Relaxed point defects in Ga12SO17 (Cm)

Each is one defect in a periodic cell, named by the atoms that it adds and removes. Nearby atoms may have rearranged, and its site needn't be the most stable one. Unless it was free, the lattice is the bulk crystal's, which may come from another functional.

Ga in place of one O atom (Ga49O67S4, charge +4, atomic moments summing to 0.7 μB), loosely relaxed in r2SCAN:
120
Lattice="1.4017 -9.2278 -5.7632 1.4017 9.2278 -5.7632 12.2777 0 -0.0422" pbc="T T T"
S 5.085 0.007 -10.979
Ga 13.574 0.097 -10.423
Ga 7.384 1.517 -10.394
Ga 7.473 -1.511 -10.342
O 14.624 -1.411 -10.059
O 8.455 0.046 -10.07
O 14.612 1.711 -10.141
Ga 10.385 -2.97 -9.676
Ga 10.382 -0.012 -9.718
Ga 10.197 2.949 -9.702
Ga 4.242 -1.631 -9.622
Ga 4.316 1.556 -9.487
Ga 13.638 3.077 -9.179
O 12.366 -3.034 -8.96
O 12.317 0.074 -8.996
O 6.194 -1.608 -8.943
O 6.195 1.617 -8.927
O 10.298 -4.603 -8.411
O 10.247 -1.529 -8.259
O 4.133 -0.001 -8.312
O 10.261 1.588 -8.263
O 10.327 4.549 -8.347
O 4.074 -3.093 -8.249
O 4.081 3.081 -8.205
Ga 12.195 -4.622 -7.723
Ga 6.021 -3.083 -7.613
Ga 12.144 -1.604 -7.574
Ga 6.059 3.076 -7.55
Ga 6.042 -0.046 -7.516
O 14.034 1.67 -7.502
Ga 6.02 6.176 -7.548
Ga 12.032 1.404 -7.448
O 7.948 3.057 -7.351
O 14.054 4.547 -7.387
Ga 12.047 4.762 -7.387
O 1.772 -1.595 -7.29
O 7.954 -0.039 -7.265
O 7.926 6.197 -7.341
O 8.009 -6.169 -7.214
O 7.927 -3.141 -7.208
Ga 2.641 -0.003 -7.217
Ga 8.839 4.633 -7.209
O 1.965 -4.783 -7.07
Ga 8.99 -4.627 -7.127
Ga 2.75 -3.112 -6.852
Ga 8.896 -1.58 -6.903
Ga 8.859 1.522 -6.921
Ga 2.701 6.186 -6.908
Ga 2.85 3.093 -6.781
Ga 3.872 -6.008 -6.659
O 11.896 -6.151 -6.569
O 5.484 -7.438 -6.457
O 11.932 3.046 -6.494
O 5.429 -4.722 -6.417
O 11.931 -3.142 -6.44
O 5.743 -1.622 -6.392
O 11.82 -0.087 -6.373
O 5.78 1.544 -6.407
O 5.694 4.619 -6.413
O 5.731 7.7 -6.412
O 11.918 6.29 -6.347
Ga 13.593 -6.168 -5.87
S 3.622 0.002 -5.282
S 9.821 4.626 -5.282
O 9.356 -7.735 -5.089
S 9.944 -4.749 -5.14
O 3.185 -3.148 -5.05
O 9.388 -1.55 -5.117
O 9.339 1.468 -5.147
O 3.272 3.127 -5.063
O 3.143 6.111 -5.119
O 9.368 7.747 -5.12
O 3.118 -6.116 -5.009
Ga 6.036 -4.606 -4.619
Ga 12.167 -3.178 -4.607
Ga 6.087 -1.587 -4.565
Ga 12.263 -0.071 -4.572
Ga 6.142 1.492 -4.598
Ga 12.252 3.078 -4.616
Ga 6.146 4.633 -4.622
Ga 12.277 6.232 -4.53
O 6.997 -6.161 -4.369
O 13.226 1.508 -4.371
O 13.214 -4.789 -4.332
O 7.109 -3.141 -4.329
O 13.207 -1.636 -4.312
O 7.088 -0.06 -4.273
O 7.085 3.071 -4.285
O 13.21 4.636 -4.325
O 7.095 6.186 -4.303
Ga 8.994 -0.032 -3.969
Ga 9.019 -3.01 -3.888
Ga 2.825 -1.633 -3.869
Ga 2.838 1.602 -3.883
Ga 8.987 2.966 -3.934
Ga 2.844 4.639 -3.922
Ga 2.885 -4.546 -3.768
O 10.917 0 -3.266
O 10.947 3.008 -3.301
O 4.759 -4.622 -3.231
O 4.769 -1.602 -3.203
O 4.865 1.525 -3.202
O 4.832 4.644 -3.238
O 10.957 -3.042 -3.141
O 2.804 3.105 -2.654
O 2.722 0.024 -2.592
O 8.841 -1.546 -2.498
O 8.832 1.517 -2.549
O 2.67 -3.089 -2.446
Ga 10.761 1.539 -1.958
Ga 4.854 3.068 -2.046
Ga 4.613 -0.018 -1.86
Ga 10.755 -1.473 -1.833
O 0.385 -1.489 -1.521
O 6.501 0.036 -1.431
Ga 1.297 0.094 -1.385
O 0.422 1.693 -1.39
Ga 7.491 -1.514 -1.152
Ga 7.582 1.506 -1.143
O 10.406 0.073 -0.69

Ga in place of one O atom (Ga49O67S4, charge +6, atomic moments summing to 0.8 μB), loosely relaxed in r2SCAN:
120
Lattice="1.4017 -9.2278 -5.7632 1.4017 9.2278 -5.7632 12.2777 0 -0.0422" pbc="T T T"
S 5.1 -0.009 -11.027
Ga 13.557 0.126 -10.419
Ga 7.46 -1.529 -10.345
Ga 7.445 1.506 -10.348
O 14.624 1.737 -10.181
O 14.622 -1.389 -10.074
O 8.451 0.014 -10.043
Ga 10.368 -2.977 -9.687
Ga 10.375 -0.054 -9.703
Ga 10.224 2.884 -9.711
Ga 4.239 -1.636 -9.64
Ga 4.346 1.517 -9.554
O 12.335 -2.99 -8.989
O 12.323 0.104 -8.979
Ga 14.285 3.131 -8.958
O 6.181 -1.615 -8.941
O 6.181 1.658 -8.949
O 10.273 -4.585 -8.416
O 10.331 4.563 -8.448
O 10.225 -1.514 -8.268
O 4.13 0.002 -8.336
O 10.267 1.586 -8.26
O 3.916 3.067 -8.265
O 4.064 -3.097 -8.247
Ga 12.165 -4.549 -7.76
Ga 6.033 -3.082 -7.593
Ga 12.122 -1.579 -7.58
Ga 6.114 3.078 -7.567
Ga 6.006 6.17 -7.55
Ga 6.026 -0.055 -7.509
O 14.034 1.733 -7.518
Ga 12.024 1.391 -7.436
O 7.976 3.05 -7.355
O 14.073 4.458 -7.433
Ga 12.04 4.773 -7.395
O 7.914 6.168 -7.361
O 14.024 -1.577 -7.34
O 8.056 -6.163 -7.164
Ga 2.637 -0.002 -7.242
O 7.939 -0.034 -7.244
Ga 8.865 4.626 -7.233
O 1.752 -4.691 -7.122
Ga 9.033 -4.62 -7.07
O 7.948 -3.16 -7.144
Ga 2.701 -3.122 -6.9
Ga 8.897 -1.576 -6.895
Ga 8.878 1.512 -6.913
Ga 2.718 6.173 -6.924
Ga 2.939 3.05 -6.61
Ga 4.166 -6.112 -6.518
O 11.799 -6.092 -6.543
O 11.92 3.061 -6.545
O 5.574 -7.441 -6.421
O 5.507 -4.718 -6.374
O 11.809 -3.087 -6.449
O 5.73 -1.622 -6.39
O 11.793 -0.077 -6.361
O 5.728 1.569 -6.44
O 5.639 4.587 -6.439
O 11.915 6.285 -6.36
O 5.72 7.682 -6.419
Ga 13.603 -6.125 -5.963
S 3.585 0.071 -5.287
S 9.83 4.608 -5.293
S 10.235 -5.025 -5.164
O 9.333 -7.803 -5.092
O 3.112 -6.094 -5.061
O 3.222 -3.1 -5.119
O 9.386 -1.588 -5.098
O 9.349 1.469 -5.141
O 3.119 6.082 -5.126
O 9.354 7.723 -5.122
O 3.329 3.143 -4.923
Ga 6.096 -4.597 -4.584
Ga 12.154 -3.144 -4.638
Ga 6.085 -1.584 -4.571
Ga 12.247 -0.055 -4.564
Ga 6.105 1.483 -4.625
Ga 12.19 3.097 -4.613
Ga 6.114 4.627 -4.641
Ga 12.271 6.253 -4.537
O 13.259 -4.722 -4.389
O 13.198 1.54 -4.382
O 7.037 -6.158 -4.347
O 7.152 -3.129 -4.325
O 13.202 -1.62 -4.322
O 7.08 -0.053 -4.298
O 7.047 3.062 -4.287
O 13.185 4.639 -4.346
O 7.078 6.166 -4.323
Ga 8.982 -0.028 -3.98
Ga 2.941 -4.474 -3.869
Ga 2.819 -1.603 -3.906
Ga 8.949 2.967 -3.934
Ga 9.006 -2.948 -3.801
Ga 2.791 1.616 -3.79
Ga 2.799 4.655 -3.838
O 10.893 -0.022 -3.262
O 10.898 3.011 -3.269
O 4.758 -4.649 -3.246
O 10.923 -3.076 -3.174
O 4.753 -1.607 -3.223
O 4.863 1.517 -3.185
O 4.837 4.654 -3.21
O 2.693 0.038 -2.574
O 8.802 1.506 -2.557
O 2.751 3.113 -2.553
O 2.669 -3.091 -2.486
O 8.825 -1.535 -2.467
Ga 4.957 3.073 -2.102
Ga 10.691 1.513 -1.965
Ga 4.606 -0.041 -1.871
Ga 10.739 -1.46 -1.809
O 12.646 -1.518 -1.58
O 6.478 0.014 -1.441
Ga 1.23 0.096 -1.394
O 12.558 1.659 -1.436
Ga 7.453 -1.533 -1.136
Ga 7.57 1.465 -1.141
O 10.351 0.07 -0.675

Ga in place of one O atom (Ga49O67S4, charge -2, atomic moments summing to 0.8 μB), loosely relaxed in r2SCAN:
120
Lattice="1.4017 -9.2278 -5.7632 1.4017 9.2278 -5.7632 12.2777 0 -0.0422" pbc="T T T"
S 5.135 -0.001 -10.999
Ga 13.745 0 -10.429
Ga 7.515 -1.54 -10.342
Ga 7.514 1.539 -10.342
O 14.721 -1.551 -10.101
O 8.5 0 -10.106
O 14.721 1.55 -10.101
Ga 10.442 -0.001 -9.792
Ga 4.319 -1.652 -9.635
Ga 4.32 1.65 -9.634
O 12.372 0.001 -9.222
O 12.41 -3.046 -9.01
O 6.222 -1.63 -8.973
O 6.222 1.628 -8.973
O 12.412 3.046 -9.011
O 10.186 -1.602 -8.501
O 10.191 1.602 -8.5
O 10.331 -4.621 -8.389
O 4.199 -0.001 -8.351
O 10.332 4.62 -8.39
O 4.147 -3.1 -8.256
O 4.147 3.098 -8.255
Ga 12.254 -1.564 -7.728
Ga 12.253 1.563 -7.732
Ga 6.064 -6.132 -7.585
Ga 12.234 -4.634 -7.613
Ga 6.1 -3.059 -7.59
Ga 6.101 3.057 -7.589
Ga 12.234 4.632 -7.613
Ga 6.064 6.13 -7.585
Ga 6.009 -0.001 -7.535
O 7.958 -6.112 -7.318
O 8.002 -2.967 -7.303
O 1.893 -1.583 -7.322
O 7.847 0 -7.315
O 1.891 1.58 -7.321
O 8.003 2.964 -7.303
O 7.959 6.11 -7.318
O 1.875 -4.627 -7.235
Ga 8.897 -4.54 -7.222
Ga 2.763 -0.001 -7.175
Ga 8.898 4.538 -7.222
O 1.874 4.624 -7.235
Ga 2.819 -6.161 -6.891
Ga 2.841 -3.098 -6.887
Ga 9.043 -1.39 -6.924
Ga 9.046 1.388 -6.922
Ga 2.84 3.095 -6.887
Ga 2.819 6.158 -6.892
O 11.999 -3.102 -6.453
O 11.998 3.098 -6.454
O 5.796 -7.645 -6.415
O 11.962 -6.178 -6.431
O 5.703 -4.589 -6.438
O 5.722 -1.59 -6.403
O 5.723 1.588 -6.402
O 5.703 4.588 -6.438
O 11.961 6.176 -6.431
O 5.797 7.644 -6.415
Ga 11.092 -0.002 -6.34
S 9.859 -4.59 -5.281
S 9.859 4.589 -5.281
O 9.375 -7.719 -5.21
S 3.7 -0.001 -5.229
O 9.375 7.718 -5.21
O 3.271 -6.095 -5.104
O 3.277 -3.139 -5.093
O 3.276 3.137 -5.093
O 3.271 6.093 -5.104
O 9.166 -1.541 -5.017
O 9.161 1.541 -5.015
Ga 12.293 -6.138 -4.613
Ga 6.069 -4.611 -4.634
Ga 12.266 -3.043 -4.617
Ga 6.121 -1.548 -4.593
Ga 6.123 1.547 -4.592
Ga 12.264 3.042 -4.618
Ga 6.068 4.61 -4.634
Ga 12.292 6.138 -4.613
O 7.086 -6.119 -4.366
Ga 12.286 0 -4.446
O 7.087 6.118 -4.366
O 13.266 -4.595 -4.293
O 7.073 -3.113 -4.281
O 7.072 3.112 -4.279
O 13.265 4.594 -4.294
O 7.052 -0.001 -4.224
O 1.056 -1.563 -4.149
O 1.055 1.563 -4.149
Ga 8.997 -6.231 -3.99
Ga 8.997 6.23 -3.989
Ga 2.889 -4.619 -3.904
Ga 8.981 -3.005 -3.856
Ga 2.931 -1.652 -3.855
Ga 9.002 -0.001 -3.891
Ga 2.931 1.651 -3.855
Ga 8.981 3.005 -3.855
Ga 2.888 4.617 -3.905
O 4.8 -4.631 -3.244
O 10.986 -3.001 -3.21
O 4.838 -1.622 -3.19
O 4.838 1.62 -3.19
O 10.985 3 -3.21
O 4.799 4.629 -3.244
O 10.905 -0.001 -3.083
O 2.816 -0.001 -2.563
O 2.756 -3.1 -2.464
O 8.85 -1.557 -2.461
O 8.85 1.556 -2.46
O 2.755 3.098 -2.464
Ga 10.779 -1.526 -1.812
Ga 4.654 -0.001 -1.784
Ga 10.779 1.524 -1.812
O 0.431 -1.553 -1.475
O 6.544 -0.001 -1.509
O 0.431 1.55 -1.474
Ga 1.373 -0.002 -1.41
Ga 7.486 -1.558 -1.194
Ga 7.486 1.556 -1.194
O 10.452 -0.001 -0.643

Ga in place of one S atom (Ga49O68S3, charge +1), loosely relaxed in r2SCAN:
120
Lattice="1.4017 -9.2278 -5.7632 1.4017 9.2278 -5.7632 12.2777 0 -0.0422" pbc="T T T"
Ga 5.725 -0.002 -11.304
Ga 13.687 -0.001 -10.428
Ga 7.548 -1.479 -10.259
Ga 7.55 1.478 -10.259
O 14.734 -1.516 -10.148
O 14.733 1.514 -10.149
O 8.63 -0.001 -9.975
Ga 10.44 -2.979 -9.654
Ga 10.516 -0.001 -9.714
Ga 10.44 2.977 -9.654
Ga 4.289 -1.689 -9.53
Ga 4.287 1.689 -9.529
O 12.388 -0.001 -9.053
O 12.391 -3.016 -8.987
O 12.391 3.013 -8.987
O 6.197 -1.633 -8.911
O 6.196 1.63 -8.914
O 4.181 0 -8.463
O 10.304 -4.616 -8.383
O 10.305 4.614 -8.382
O 10.293 -1.546 -8.261
O 10.294 1.543 -8.261
O 4.115 -3.119 -8.215
O 4.115 3.117 -8.214
Ga 6.003 -6.172 -7.586
Ga 12.192 -4.629 -7.591
Ga 12.204 -1.55 -7.604
Ga 12.204 1.547 -7.604
Ga 12.191 4.627 -7.59
Ga 6.003 6.17 -7.586
Ga 6.05 -3.112 -7.548
Ga 6.079 -0.002 -7.54
Ga 6.051 3.11 -7.548
O 7.902 -6.207 -7.276
O 7.957 -3.067 -7.328
O 1.845 -1.569 -7.343
O 7.98 -0.001 -7.261
O 1.845 1.566 -7.344
O 7.957 3.065 -7.33
O 7.903 6.205 -7.277
O 1.828 -4.643 -7.212
Ga 8.863 -4.644 -7.218
Ga 2.753 -0.001 -7.215
O 1.828 4.641 -7.211
Ga 8.862 4.642 -7.218
Ga 2.763 -6.196 -6.9
Ga 2.764 -3.1 -6.877
Ga 8.944 -1.547 -6.932
Ga 8.945 1.544 -6.932
Ga 2.763 3.098 -6.876
Ga 2.764 6.193 -6.901
O 11.864 -0.001 -6.462
O 5.645 -7.786 -6.374
O 11.921 -6.195 -6.438
O 5.691 -4.653 -6.403
O 11.944 -3.063 -6.442
O 5.783 -1.576 -6.405
O 5.784 1.573 -6.406
O 11.945 3.06 -6.442
O 5.692 4.65 -6.403
O 11.921 6.193 -6.437
O 5.646 7.782 -6.376
S 9.833 -4.623 -5.284
S 3.718 -0.001 -5.289
S 9.832 4.621 -5.284
O 9.424 -7.726 -5.126
O 3.247 -6.184 -5.099
O 3.238 -3.129 -5.095
O 9.343 -1.5 -5.132
O 9.343 1.498 -5.132
O 3.238 3.127 -5.094
O 3.248 6.182 -5.099
O 9.425 7.724 -5.126
Ga 12.259 -6.167 -4.618
Ga 6.109 -4.649 -4.6
Ga 12.232 -3.096 -4.607
Ga 6.114 -1.551 -4.586
Ga 12.236 -0.001 -4.648
Ga 6.114 1.549 -4.586
Ga 12.231 3.094 -4.607
Ga 6.108 4.648 -4.6
Ga 12.26 6.166 -4.617
O 13.24 -1.542 -4.384
O 13.24 1.539 -4.385
O 7.12 -6.185 -4.321
O 13.251 -4.627 -4.294
O 7.101 -3.108 -4.297
O 7.079 -0.001 -4.251
O 7.1 3.105 -4.297
O 13.251 4.625 -4.294
O 7.119 6.184 -4.32
Ga 9.004 -0.001 -3.962
Ga 2.878 -4.617 -3.925
Ga 9.011 -2.992 -3.91
Ga 2.839 -1.621 -3.895
Ga 2.838 1.618 -3.895
Ga 9.01 2.99 -3.91
Ga 2.879 4.615 -3.925
O 4.78 -4.615 -3.25
O 10.905 -0.001 -3.304
O 10.945 -3.027 -3.229
O 4.832 -1.597 -3.186
O 4.833 1.594 -3.185
O 10.945 3.025 -3.229
O 4.78 4.612 -3.25
O 2.761 -0.001 -2.689
O 2.715 -3.059 -2.481
O 8.845 -1.541 -2.516
O 8.845 1.538 -2.516
O 2.715 3.056 -2.48
Ga 4.722 -0.002 -1.977
Ga 10.761 -1.535 -1.87
Ga 10.76 1.533 -1.87
O 12.658 -1.558 -1.664
O 12.658 1.556 -1.667
O 6.565 -0.001 -1.451
Ga 1.321 0 -1.4
Ga 7.548 -1.537 -1.14
Ga 7.548 1.535 -1.141
O 10.436 -0.001 -0.692

Ga in place of one S atom (Ga49O68S3, charge +3), loosely relaxed in r2SCAN:
120
Lattice="1.4017 -9.2278 -5.7632 1.4017 9.2278 -5.7632 12.2777 0 -0.0422" pbc="T T T"
Ga 13.699 0 -10.427
Ga 7.602 -1.547 -10.292
Ga 7.602 1.547 -10.292
O 14.705 -1.53 -10.106
O 14.705 1.53 -10.106
O 8.563 0 -10.013
Ga 10.481 0 -9.705
Ga 10.443 -3.005 -9.645
Ga 4.291 -1.637 -9.62
Ga 4.291 1.637 -9.62
Ga 10.443 3.004 -9.645
O 12.386 0 -9.066
O 12.405 -3.047 -8.957
O 6.202 -1.52 -9.04
O 6.202 1.52 -9.04
O 12.405 3.047 -8.957
O 4.176 0 -8.476
O 10.32 -4.631 -8.352
O 10.32 4.631 -8.352
O 10.288 -1.559 -8.271
O 10.288 1.558 -8.271
O 4.147 -3.081 -8.248
O 4.147 3.08 -8.248
Ga 12.229 -1.564 -7.67
Ga 12.229 1.564 -7.67
Ga 6.016 -6.156 -7.555
Ga 6.048 -3.089 -7.582
Ga 6.109 0 -7.611
Ga 6.048 3.089 -7.582
Ga 6.016 6.155 -7.555
Ga 12.211 -4.602 -7.546
Ga 12.211 4.602 -7.546
O 7.916 -6.202 -7.268
O 7.95 -3.037 -7.33
O 1.857 -1.558 -7.28
O 1.857 1.558 -7.28
O 7.95 3.037 -7.33
O 7.916 6.202 -7.268
O 1.851 -4.645 -7.203
Ga 8.86 -4.621 -7.203
Ga 2.785 0 -7.213
O 7.999 0 -7.235
O 1.851 4.645 -7.203
Ga 8.86 4.621 -7.203
Ga 2.772 -6.211 -6.9
Ga 2.801 -3.103 -6.901
Ga 8.97 -1.538 -6.901
Ga 8.97 1.538 -6.901
Ga 2.801 3.103 -6.901
Ga 2.772 6.211 -6.9
O 11.807 0 -6.585
O 11.92 -6.157 -6.384
O 5.692 -4.627 -6.408
O 11.993 -3.006 -6.389
O 5.761 -1.554 -6.449
O 5.76 1.554 -6.449
O 11.993 3.006 -6.39
O 5.692 4.627 -6.408
O 11.92 6.156 -6.384
O 5.615 -7.816 -6.334
O 5.615 7.816 -6.334
S 9.847 -4.585 -5.264
S 9.846 4.585 -5.265
S 3.692 0 -5.205
O 9.403 -7.712 -5.1
O 3.26 -6.171 -5.108
O 3.242 -3.129 -5.097
O 9.427 -1.457 -5.094
O 9.427 1.457 -5.094
O 3.242 3.129 -5.097
O 3.26 6.17 -5.108
O 9.403 7.712 -5.1
Ga 12.067 0 -4.846
Ga 12.288 -6.133 -4.572
Ga 6.118 -4.597 -4.607
Ga 12.255 -3.056 -4.554
Ga 6.102 -1.539 -4.62
Ga 6.102 1.539 -4.62
Ga 12.255 3.056 -4.554
Ga 6.118 4.597 -4.607
Ga 12.288 6.133 -4.572
O 7.138 -6.123 -4.323
O 13.273 -4.589 -4.264
O 7.118 -3.06 -4.301
O 7.065 0 -4.26
O 7.118 3.06 -4.301
O 13.273 4.589 -4.264
O 7.138 6.123 -4.323
O 13.223 -1.403 -4.193
O 13.223 1.403 -4.193
Ga 2.901 -4.645 -3.934
Ga 9.04 -2.975 -3.881
Ga 2.918 -1.68 -3.885
Ga 8.952 0 -3.904
Ga 2.918 1.68 -3.885
Ga 9.04 2.975 -3.882
Ga 2.901 4.645 -3.934
O 4.795 -4.61 -3.245
O 10.988 -2.999 -3.166
O 4.837 -1.571 -3.154
O 11.105 0 -3.218
O 4.837 1.571 -3.154
O 10.988 2.999 -3.166
O 4.795 4.61 -3.245
O 2.732 -3.046 -2.473
O 8.881 -1.51 -2.504
Ga 0.825 0 -2.471
O 8.882 1.51 -2.504
O 2.732 3.046 -2.473
O 2.712 0 -2.367
Ga 4.826 0 -1.936
Ga 10.775 -1.576 -1.758
Ga 10.775 1.575 -1.758
O 0.421 -1.466 -1.403
O 6.626 0 -1.435
O 0.421 1.466 -1.404
Ga 7.578 -1.552 -1.122
Ga 7.578 1.552 -1.122
O 10.378 0 -0.672
Ga 2.619 0 -0.282

Ga in place of one S atom (Ga49O68S3, charge +5), loosely relaxed in r2SCAN:
120
Lattice="1.4017 -9.2278 -5.7632 1.4017 9.2278 -5.7632 12.2777 0 -0.0422" pbc="T T T"
Ga 7.504 -1.514 -10.355
Ga 13.689 -0.001 -10.359
Ga 7.505 1.514 -10.357
O 14.699 -1.538 -10.116
O 8.535 0 -10.073
O 14.7 1.537 -10.116
Ga 10.459 0.001 -9.654
Ga 10.444 -2.989 -9.622
Ga 10.445 2.988 -9.622
Ga 4.222 -1.728 -9.501
Ga 4.223 1.728 -9.501
O 6.145 -1.487 -9.072
O 6.146 1.486 -9.073
O 12.388 0 -9.005
O 12.395 -3.057 -8.926
O 12.396 3.057 -8.927
O 4.126 0 -8.526
O 10.333 -4.654 -8.314
O 10.334 4.653 -8.314
O 4.15 -3.138 -8.205
O 10.293 -1.543 -8.238
O 10.293 1.542 -8.238
O 4.151 3.137 -8.206
Ga 6.037 -6.098 -7.622
Ga 6.062 -3.118 -7.586
Ga 12.255 -1.564 -7.61
Ga 6.07 0 -7.643
Ga 12.256 1.564 -7.611
Ga 6.062 3.118 -7.587
Ga 6.038 6.097 -7.623
Ga 12.235 -4.604 -7.502
Ga 12.235 4.605 -7.502
O 7.966 -3.055 -7.325
O 1.884 -1.585 -7.301
O 1.884 1.585 -7.3
O 7.966 3.055 -7.326
O 7.915 -6.207 -7.229
O 1.867 -4.699 -7.191
Ga 8.876 -4.633 -7.154
Ga 2.765 -0.001 -7.191
O 7.969 0 -7.244
Ga 8.877 4.633 -7.153
O 1.868 4.699 -7.191
O 7.914 6.206 -7.229
Ga 2.875 -6.22 -6.878
Ga 2.792 -3.139 -6.877
Ga 8.921 -1.539 -6.947
Ga 8.921 1.54 -6.948
Ga 2.793 3.139 -6.878
Ga 2.876 6.22 -6.878
O 5.786 -1.577 -6.497
O 11.907 0 -6.491
O 5.786 1.576 -6.497
O 11.97 -6.201 -6.381
O 5.731 -4.64 -6.398
O 11.994 -3.019 -6.363
O 11.995 3.019 -6.364
O 5.73 4.64 -6.399
O 11.97 6.201 -6.382
O 5.346 -7.913 -6.34
O 5.344 7.915 -6.338
S 3.784 -0.001 -5.263
S 9.87 -4.573 -5.224
S 9.87 4.573 -5.224
O 9.448 -7.728 -5.066
O 3.265 -6.177 -5.063
O 3.328 -3.159 -5.11
O 9.482 -1.327 -5.087
O 9.481 1.327 -5.088
O 3.327 3.158 -5.111
O 3.265 6.176 -5.063
O 9.447 7.729 -5.065
Ga 10.905 0.001 -5.033
Ga 6.032 -1.591 -4.664
Ga 6.032 1.59 -4.664
Ga 6.176 -4.626 -4.606
Ga 6.176 4.626 -4.607
Ga 12.277 -6.122 -4.546
Ga 12.333 -3.016 -4.532
Ga 12.331 3.017 -4.532
Ga 12.276 6.121 -4.546
O 7.134 -6.196 -4.35
O 7.133 6.196 -4.35
O 13.279 -4.593 -4.262
O 7.162 -3.047 -4.32
O 6.926 -0.001 -4.307
O 7.161 3.047 -4.32
O 13.279 4.592 -4.262
O 1.069 -1.493 -4.142
O 1.068 1.493 -4.141
Ga 2.913 -4.628 -3.93
Ga 2.957 -1.697 -3.928
Ga 2.957 1.696 -3.928
Ga 2.912 4.628 -3.93
Ga 9.062 -2.997 -3.806
Ga 9.061 2.998 -3.808
Ga 8.629 0 -3.699
O 4.852 -4.637 -3.248
O 11.156 0.001 -3.153
O 4.851 4.636 -3.248
O 11.019 -2.896 -3.147
O 4.867 -1.609 -3.139
O 4.867 1.609 -3.139
O 11.018 2.896 -3.148
Ga 0.802 0 -2.994
O 2.798 0 -2.667
O 2.787 -3.112 -2.491
O 8.845 -1.489 -2.473
O 8.845 1.49 -2.474
O 2.786 3.112 -2.491
Ga 4.794 0 -1.957
Ga 10.815 -1.538 -1.731
Ga 10.816 1.537 -1.731
O 6.59 0 -1.413
O 0.828 -1.264 -1.314
O 0.828 1.265 -1.314
Ga 7.544 -1.552 -1.053
Ga 7.545 1.551 -1.054
Ga 2.324 -0.001 -0.857
O 10.474 0 -0.651

Ga in place of one S atom (Ga49O68S3, charge -1), loosely relaxed in r2SCAN:
120
Lattice="1.4017 -9.2278 -5.7632 1.4017 9.2278 -5.7632 12.2777 0 -0.0422" pbc="T T T"
Ga 5.527 -0.179 -11.071
Ga 13.677 -0.024 -10.423
Ga 7.369 1.395 -10.401
Ga 7.584 -1.467 -10.227
O 14.596 -1.584 -10.116
O 14.722 1.502 -10.14
O 8.641 0.027 -9.996
Ga 4.277 -1.685 -9.793
Ga 10.497 0.006 -9.722
Ga 10.361 2.948 -9.676
Ga 10.443 -2.978 -9.644
Ga 4.292 1.707 -9.492
O 12.367 -3.032 -8.965
O 12.362 0.006 -9.048
O 12.37 2.998 -8.994
O 6.187 1.688 -8.873
O 6.398 -1.6 -8.778
O 10.338 -4.616 -8.383
O 4.195 0.106 -8.361
O 10.291 4.605 -8.39
O 4.144 -3.074 -8.287
O 10.285 -1.543 -8.255
O 10.285 1.548 -8.259
O 4.095 3.162 -8.202
Ga 6.075 -6.115 -7.634
Ga 12.223 -4.627 -7.591
Ga 6.066 -3.064 -7.561
Ga 12.202 -1.552 -7.601
Ga 12.19 1.538 -7.614
Ga 12.168 4.601 -7.618
Ga 6 6.19 -7.568
Ga 6.064 -0.002 -7.548
Ga 6.056 3.113 -7.547
O 7.991 -6.158 -7.364
O 7.987 -3.074 -7.263
O 1.832 -1.564 -7.313
O 1.817 1.563 -7.33
O 7.967 3.088 -7.305
O 1.788 4.612 -7.276
O 7.912 6.216 -7.267
O 1.857 -4.627 -7.212
Ga 8.925 -4.616 -7.204
Ga 2.755 0.005 -7.211
O 7.983 0.031 -7.213
Ga 8.865 4.66 -7.21
Ga 2.791 -6.194 -6.889
Ga 2.824 -3.08 -6.923
Ga 8.925 -1.523 -6.929
Ga 8.942 1.568 -6.925
Ga 2.747 3.096 -6.877
Ga 2.73 6.163 -6.936
O 5.898 -7.62 -6.525
O 11.849 -0.009 -6.454
O 11.911 6.171 -6.471
O 11.93 -6.189 -6.437
O 5.706 -4.609 -6.42
O 11.923 -3.069 -6.438
O 5.778 -1.571 -6.357
O 5.791 1.582 -6.388
O 11.915 3.043 -6.444
O 5.724 4.652 -6.408
O 5.651 7.752 -6.34
S 9.837 -4.644 -5.252
S 3.703 -0.019 -5.277
S 9.844 4.625 -5.28
O 3.223 5.943 -5.182
O 9.433 -7.727 -5.146
O 3.227 -6.151 -5.079
O 3.231 -3.118 -5.112
O 9.358 -1.497 -5.129
O 9.366 1.507 -5.125
O 3.205 3.089 -5.101
O 9.441 7.721 -5.126
Ga 12.251 -6.179 -4.61
Ga 6.112 -4.673 -4.611
Ga 12.232 -3.104 -4.613
Ga 12.243 -0.016 -4.642
Ga 6.132 1.546 -4.589
Ga 12.225 3.058 -4.613
Ga 6.118 4.647 -4.603
Ga 12.193 6.114 -4.638
Ga 6.105 -1.556 -4.546
O 13.238 -1.554 -4.378
O 13.244 1.519 -4.383
O 7.059 -6.241 -4.332
O 13.242 -4.632 -4.307
O 7.103 -3.117 -4.272
O 7.131 3.108 -4.328
O 13.205 4.594 -4.292
O 7.146 6.169 -4.313
O 7.098 -0.007 -4.248
Ga 9.012 0.002 -3.958
Ga 2.881 -4.598 -3.927
Ga 9.01 -2.987 -3.915
Ga 2.845 -1.615 -3.888
Ga 2.864 1.607 -3.889
Ga 9.017 2.988 -3.894
Ga 2.853 4.579 -3.918
O 4.784 -4.59 -3.254
O 10.91 -0.005 -3.303
O 4.833 1.618 -3.254
O 4.805 4.614 -3.255
O 10.947 -3.02 -3.239
O 4.823 -1.583 -3.154
O 10.944 3.016 -3.229
O 2.762 0.004 -2.671
O 2.707 -3.062 -2.497
O 8.859 -1.543 -2.514
O 8.848 1.528 -2.509
O 2.718 3.079 -2.496
Ga 10.789 -1.535 -1.871
Ga 4.663 0.049 -1.885
Ga 10.764 1.531 -1.862
O 12.658 1.577 -1.676
O 0.403 -1.533 -1.611
O 6.57 -0.017 -1.48
Ga 1.373 0.051 -1.334
Ga 7.505 1.537 -1.151
Ga 7.558 -1.528 -1.143
O 10.435 -0.001 -0.694
